Relaxed structures: Cmcm NiB(010) on R-3m B6P(10-11)

6 cells of NiB(010) on 2 of B6P(10-11), with [001] along [1-210]; the film is strained by +0.9% and −1.5% in the plane and +0.5% along its normal. The learned potential PET-MAD placed the film on the substrate, for up to three pairs of terminations. DFT then relaxed up to 6 Å on each side of the interface, with the rest of the substrate held and the rest of the film rigid, and the same atoms of each slab alone.

The interface (132 B, 36 Ni and 16 P atoms), relaxed in r2SCAN+rVV10:
184
Lattice="-3.4073 4.905 0 -7.0609 -4.905 0 0 0 43.2" pbc="T T F"
P -6.013 -0.545 7.031
P -4.186 4.36 7.031
B -8.741 -2.436 7.821
B -3.507 -2.436 7.821
B -8.269 1.526 7.877
B -3.035 1.526 7.877
B -5.042 -1.701 8.23
B -6.76 0.77 8.229
B -1.526 0.77 8.229
B -3.215 3.204 8.23
B -7.638 -2.868 9.102
B -8.76 -1.252 9.103
B -3.526 -1.252 9.103
B -5.811 2.037 9.102
B -5.945 -2.987 9.174
B -8.285 0.376 9.175
B -3.051 0.376 9.175
B -4.118 1.918 9.174
B -4.987 -1.753 10.009
B -6.792 0.843 10.008
B -1.558 0.843 10.008
B -3.161 3.152 10.009
B -8.653 -2.376 10.472
B -3.419 -2.375 10.472
B -4.878 -3.388 10.656
B -3.051 1.517 10.656
P -5.971 -0.512 11.062
P -0.737 -0.512 11.062
P -7.657 -1.683 11.948
P -2.422 -1.683 11.948
B -5.337 -3.707 12.32
B -3.51 1.198 12.32
B -6.808 -4.729 12.528
B -4.981 0.176 12.528
B -6.832 -3.048 12.996
B -8.648 -0.434 12.996
B -3.414 -0.434 12.996
B -5.005 1.857 12.996
B -5.337 -2.566 13.807
B -7.674 0.799 13.807
B -2.44 0.799 13.807
B -3.51 2.339 13.807
B -4.885 -0.899 13.929
B -5.955 0.641 13.929
B -0.721 0.641 13.929
B -3.058 4.006 13.929
B -6.808 -3.031 14.741
B -8.624 -0.417 14.741
B -3.39 -0.417 14.741
B -4.981 1.874 14.741
B -5.241 -3.641 15.209
B -3.414 1.264 15.209
B -6.712 -4.663 15.416
B -4.885 0.242 15.416
P -7.799 -1.782 15.788
P -2.565 -1.782 15.788
P -4.249 -2.952 16.686
P -2.422 1.953 16.686
B -5.337 -0.071 17.058
B -0.103 -0.071 17.058
B -6.808 -1.093 17.266
B -1.574 -1.093 17.266
B -5.241 -1.703 17.734
B -6.832 0.588 17.734
B -1.598 0.588 17.734
B -3.414 3.202 17.734
B -7.163 -3.835 18.545
B -9.501 -0.47 18.545
B -4.267 -0.47 18.545
B -5.337 1.07 18.545
B -6.712 -2.168 18.667
B -7.782 -0.628 18.667
B -2.548 -0.628 18.667
B -4.885 2.737 18.667
B -5.216 -1.686 19.479
B -6.808 0.605 19.479
B -1.574 0.605 19.479
B -3.39 3.219 19.479
B -5.241 -0.005 19.947
B -0.007 -0.005 19.947
B -6.712 -1.027 20.154
B -1.478 -1.027 20.154
P -4.387 -3.048 20.507
P -2.565 1.854 20.538
P -9.487 0.68 21.426
P -4.24 0.689 21.424
B -7.194 -1.363 21.779
B -5.311 3.581 21.839
B -6.775 2.564 21.943
B -8.664 -2.384 22.052
B -7.077 -2.982 22.474
B -8.671 -0.688 22.475
B -3.411 -0.672 22.471
B -5.226 1.941 22.471
B -6.098 -1.715 23.209
B -7.141 -0.214 23.209
B -4.408 -1.913 23.278
B -6.737 1.44 23.277
B -1.952 -0.221 23.423
B -4.294 3.151 23.423
B -1.456 1.453 23.491
B -2.552 3.031 23.491
B -6.953 -2.906 24.211
B -3.507 -0.727 24.212
B -8.556 -0.599 24.212
B -5.311 1.87 24.211
B -7.004 -1.232 24.681
B -6.867 2.499 24.722
B -8.461 -2.244 24.828
B -5.409 3.513 24.788
P -4.7 0.369 25.228
P -9.178 0.894 25.233
Ni -6.182 -0.667 26.635
Ni -7.7 1.915 26.654
Ni -8.489 -2.272 26.904
Ni -5.396 3.513 26.882
Ni -10.221 0.16 26.976
Ni -3.675 1.071 26.991
B -6.403 -2.685 27.393
B -4.076 -0.987 27.402
B -8.146 -0.176 27.395
B -1.711 0.618 27.425
B -5.743 1.412 27.4
B -3.413 3.069 27.424
B -7.25 -1.414 28.329
B -6.627 2.655 28.334
B -4.942 0.19 28.398
B -8.95 1.041 28.393
B -2.536 1.861 28.468
B -4.293 4.277 28.463
Ni -5.24 -1.838 28.944
Ni -6.945 0.617 28.944
Ni -7.589 -3.453 29.009
Ni -9.28 -1.02 29.01
Ni -2.888 -0.217 29.012
Ni -4.606 2.256 29.011
Ni -7.246 -1.412 30.483
Ni -4.928 0.199 30.483
Ni -8.959 1.034 30.482
Ni -2.561 1.842 30.503
Ni -6.639 2.646 30.483
Ni -4.262 4.297 30.501
B -7.589 -3.467 31.081
B -5.24 -1.837 31.068
B -9.292 -1.016 31.081
B -2.889 -0.204 31.081
B -6.944 0.617 31.068
B -4.594 2.249 31.081
B -8.444 -2.244 32.082
B -6.091 -0.609 32.082
B -10.148 0.208 32.082
B -3.737 1.026 32.082
B -7.794 1.843 32.082
B -5.441 3.478 32.082
Ni -6.417 -2.653 32.648
Ni -4.064 -1.018 32.648
Ni -8.121 -0.201 32.648
Ni -1.71 0.617 32.648
Ni -5.767 1.434 32.648
Ni -3.414 3.069 32.648
Ni -8.446 -2.244 34.14
Ni -6.092 -0.609 34.14
Ni -10.149 0.209 34.14
Ni -3.738 1.026 34.14
Ni -7.796 1.844 34.14
Ni -5.442 3.478 34.14
B -6.416 -2.652 34.753
B -4.062 -1.017 34.753
B -8.12 -0.2 34.753
B -1.709 0.618 34.753
B -5.766 1.435 34.753
B -3.412 3.07 34.753
B -7.268 -1.426 35.78
B -4.914 0.209 35.78
B -8.971 1.026 35.78
B -2.56 1.844 35.78
B -6.618 2.661 35.78
B -4.264 4.296 35.78
Ni -7.592 -3.468 36.199
Ni -5.239 -1.833 36.199
Ni -9.296 -1.015 36.199
Ni -2.885 -0.198 36.199
Ni -6.942 0.62 36.199
Ni -4.589 2.255 36.199

The strained slab of Cmcm NiB(010) alone (36 B and 36 Ni atoms), relaxed in r2SCAN+rVV10:
72
Lattice="-3.4073 4.905 0 -7.0609 -4.905 0 0 0 22.4" pbc="T T F"
Ni -8.438 -2.247 6.583
Ni -6.084 -0.612 6.583
Ni -10.142 0.205 6.583
Ni -3.731 1.023 6.583
Ni -7.788 1.84 6.583
Ni -5.434 3.475 6.583
B -6.409 -2.656 6.985
B -4.056 -1.021 6.985
B -8.113 -0.203 6.985
B -1.702 0.614 6.985
B -5.759 1.432 6.985
B -3.405 3.067 6.985
B -7.261 -1.43 8.01
B -4.907 0.205 8.01
B -8.965 1.023 8.01
B -2.554 1.84 8.01
B -6.611 2.658 8.01
B -4.257 4.293 8.01
Ni -7.586 -3.473 8.636
Ni -5.232 -1.838 8.636
Ni -9.289 -1.021 8.636
Ni -2.878 -0.203 8.636
Ni -6.936 0.614 8.636
Ni -4.582 2.249 8.636
Ni -7.261 -1.429 10.117
Ni -4.907 0.206 10.117
Ni -8.964 1.023 10.117
Ni -2.553 1.841 10.117
Ni -6.611 2.658 10.117
Ni -4.257 4.293 10.117
B -7.586 -3.473 10.695
B -5.232 -1.838 10.695
B -9.29 -1.021 10.695
B -2.879 -0.203 10.695
B -6.936 0.614 10.695
B -4.582 2.249 10.695
B -8.437 -2.247 11.699
B -6.083 -0.612 11.699
B -10.141 0.206 11.699
B -3.73 1.023 11.699
B -7.787 1.841 11.699
B -5.433 3.476 11.699
Ni -6.41 -2.656 12.264
Ni -4.056 -1.021 12.264
Ni -8.114 -0.203 12.264
Ni -1.703 0.614 12.264
Ni -5.76 1.432 12.264
Ni -3.406 3.067 12.264
Ni -8.438 -2.247 13.757
Ni -6.085 -0.611 13.757
Ni -10.142 0.206 13.757
Ni -3.731 1.023 13.757
Ni -7.788 1.841 13.757
Ni -5.435 3.476 13.757
B -6.409 -2.655 14.37
B -4.055 -1.02 14.37
B -8.112 -0.202 14.37
B -1.701 0.615 14.37
B -5.759 1.433 14.37
B -3.405 3.068 14.37
B -7.261 -1.429 15.397
B -4.907 0.206 15.397
B -8.964 1.024 15.397
B -2.553 1.841 15.397
B -6.611 2.659 15.397
B -4.257 4.294 15.397
Ni -7.585 -3.47 15.816
Ni -5.231 -1.836 15.816
Ni -9.289 -1.018 15.816
Ni -2.878 -0.201 15.816
Ni -6.935 0.617 15.816
Ni -4.581 2.252 15.816
